Relaxed surfaces of CoSbSe (Pmn21)

Miller indices refer to the conventional cell with roughly a = 3.7 Å, b = 5.0 Å, c = 6.0 Å. A slab's termination, or an adsorbate's site, needn't be the most stable one. Unless it was free, the lattice is the bulk crystal's, which may come from another functional.

A (110) slab (6 Co, 6 Sb and 6 Se atoms), relaxed in RPBE:
18
Lattice="6.0568 0 0 0 6.329 0 0 0 21.6708" pbc="T T F"
Sb 5.194 5.648 7.204
Se 3.89 2.391 7.344
Co 5.991 1.567 8.034
Co 3.116 4.497 8.061
Se 0.838 3.772 8.28
Sb 2.222 0.545 8.45
Se 3.881 4.413 10.221
Sb 5.202 1.187 10.294
Co 6.044 3.542 10.703
Co 3.016 0.206 10.968
Sb 2.173 2.561 11.377
Se 0.853 5.665 11.45
Sb 5.25 3.204 13.221
Se 3.867 6.305 13.391
Co 2.963 2.181 13.637
Co 0.087 5.58 13.61
Se 0.862 1.358 14.327
Sb 2.166 4.43 14.467

A (110) slab with H added as an adsorbate (6 Co, 1 H, 6 Sb and 6 Se atoms), relaxed in RPBE with the first 10 atoms held:
19
Lattice="6.0568 0 0 0 6.329 0 0 0 21.6708" pbc="T T F"
Sb 5.194 5.648 5.954
Se 3.89 2.391 6.094
Co 5.991 1.567 6.784
Co 3.116 4.497 6.811
Se 0.838 3.772 7.03
Sb 2.222 0.545 7.2
Sb 5.202 1.187 9.044
Se 3.881 4.413 8.971
Co 6.044 3.542 9.453
Co 3.016 0.206 9.718
Sb 2.165 2.571 10.155
Se 0.836 5.705 10.207
Sb 5.27 3.217 11.973
Se 3.86 0.015 12.085
Co 2.965 2.221 12.414
Co 0.056 5.563 12.469
Se 0.854 1.429 13.187
Sb 2.206 4.486 13.229
H 5.709 5.291 13.879

A (110) slab with H added as an adsorbate (6 Co, 1 H, 6 Sb and 6 Se atoms), relaxed in RPBE with the first 10 atoms held:
19
Lattice="6.0568 0 0 0 6.329 0 0 0 21.6708" pbc="T T F"
Sb 5.194 5.648 5.954
Se 3.89 2.391 6.094
Co 5.991 1.567 6.784
Co 3.116 4.497 6.811
Se 0.838 3.772 7.03
Sb 2.222 0.545 7.2
Sb 5.202 1.187 9.044
Se 3.881 4.413 8.971
Co 6.044 3.542 9.453
Co 3.016 0.206 9.718
Sb 2.181 2.544 10.108
Se 0.839 5.697 10.185
Sb 5.254 3.257 11.991
Se 3.887 0.067 12.121
Co 2.967 2.248 12.427
Co 0.059 5.648 12.403
Sb 2.174 4.53 13.134
Se 0.868 1.431 13.154
H 2.57 4.779 14.809
